Relaxed surfaces of Hf2CuN (Cmcm)

Miller indices refer to the conventional cell with roughly a = 3.2 Å, b = 16.3 Å, c = 4.4 Å. A slab's termination, or an adsorbate's site, needn't be the most stable one. Unless it was free, the lattice is the bulk crystal's, which may come from another functional.

A (150) slab (10 Cu, 20 Hf and 10 N atoms), relaxed in PBEsol:
40
Lattice="4.3846 0 0 0 11.3469 0 0 0 24.9968" pbc="T T F"
Cu 1.096 4.834 7.72
N 1.096 10.068 7.772
Hf 1.096 0.947 7.928
N 3.288 1.089 7.861
Hf 1.096 7.849 8.03
Hf 3.288 10.235 8.054
Cu 3.288 6.086 8.24
Hf 3.288 3.287 8.284
Cu 1.096 2.789 9.875
Hf 1.096 10.061 10.107
Hf 3.288 1.006 10.243
Hf 1.096 5.548 10.221
N 1.096 7.8 10.164
N 3.288 10.148 10.234
Hf 3.288 7.948 10.267
Cu 3.288 3.679 10.882
Cu 1.096 0.618 12.051
Hf 1.096 7.81 12.364
Hf 3.288 10.177 12.435
N 1.096 5.6 12.461
N 3.288 7.963 12.535
Hf 1.096 3.386 12.562
Hf 3.288 5.753 12.633
Cu 3.288 1.599 12.946
Cu 1.096 9.884 14.115
Hf 1.096 5.615 14.729
Hf 1.096 1.21 14.754
N 1.096 3.415 14.763
N 3.288 5.763 14.833
Hf 3.288 8.015 14.776
Hf 3.288 3.503 14.889
Cu 3.288 10.774 15.122
Hf 1.096 10.276 16.713
Cu 1.096 7.477 16.757
Hf 1.096 3.328 16.943
Hf 3.288 5.714 16.967
N 1.096 1.127 17.136
Hf 3.288 1.269 17.069
N 3.288 3.495 17.225
Cu 3.288 8.729 17.277

A (010) slab (4 Cu, 8 Hf and 4 N atoms), relaxed in PBEsol:
16
Lattice="3.1716 0 0 0 4.3846 0 0 0 29.9146" pbc="T T F"
Cu 0 1.096 7.558
Hf 1.586 3.288 8.501
N 0 3.288 10.032
Hf 0 1.096 10.18
Hf 1.586 3.288 11.574
N 1.586 1.096 11.781
Hf 0 1.096 13.358
Cu 1.586 3.288 14.305
Cu 1.586 1.096 15.609
Hf 0 3.288 16.556
N 1.586 3.288 18.133
Hf 1.586 1.096 18.341
Hf 0 3.288 19.734
N 0 1.096 19.883
Hf 1.586 1.096 21.414
Cu 0 3.288 22.356

A (001) slab (6 Cu, 12 Hf and 6 N atoms), relaxed in PBEsol:
24
Lattice="3.1716 0 0 -1.5858 8.1169 0 0 0 25.9614" pbc="T T F"
N 1.586 3.155 7.392
Hf 0 4.667 7.526
Cu 0 7.43 7.591
Hf 0 1.652 7.789
Hf 1.586 3.406 9.707
N 0 4.951 9.661
Hf 1.586 6.524 9.692
Cu 1.586 0.652 9.776
Hf 0 1.618 11.9
N 1.586 3.181 11.893
Hf 0 4.744 11.872
Cu 0 7.45 11.9
Cu 1.586 0.667 14.061
Hf 1.586 3.373 14.089
N 0 4.936 14.069
Hf 1.586 6.499 14.061
Cu 0 7.465 16.185
Hf 0 1.593 16.27
N 1.586 3.166 16.301
Hf 0 4.711 16.254
Hf 1.586 6.465 18.172
Cu 1.586 0.687 18.371
Hf 1.586 3.45 18.435
N 0 4.962 18.57

A (130) slab (8 Cu, 16 Hf and 8 N atoms), relaxed in PBEsol with the first 13 atoms held:
32
Lattice="4.3846 0 0 0 9.4083 0 0 0 25.7238" pbc="T T F"
N 3.288 4.261 10.811
N 1.096 1.939 11.288
Hf 3.288 2.121 11.395
Hf 1.096 9.192 11.863
Cu 1.096 6.434 12.084
Cu 3.288 7.572 12.751
Hf 3.288 4.813 12.972
Hf 1.096 2.476 13.441
N 3.288 2.658 13.547
N 1.096 0.336 14.025
Hf 3.288 0.518 14.131
Hf 1.096 7.589 14.599
Cu 1.096 4.83 14.821
Hf 3.288 7.955 7.785
N 3.288 5.828 7.935
Hf 1.096 5.698 8.046
N 1.096 3.539 8.442
Hf 3.288 3.775 8.668
Hf 1.096 1.459 9.181
Cu 1.096 8.099 9.269
Cu 3.288 9.189 10.051
Hf 3.288 6.403 10.28
Hf 1.096 4.116 10.702
Cu 3.288 6.033 15.426
Hf 3.288 3.097 15.734
Hf 1.096 0.832 16.189
N 3.288 0.989 16.326
Hf 3.288 8.303 16.835
N 1.096 8.249 16.965
Cu 1.096 3.518 17.116
Hf 1.096 6.129 17.211
Cu 3.288 4.803 17.765
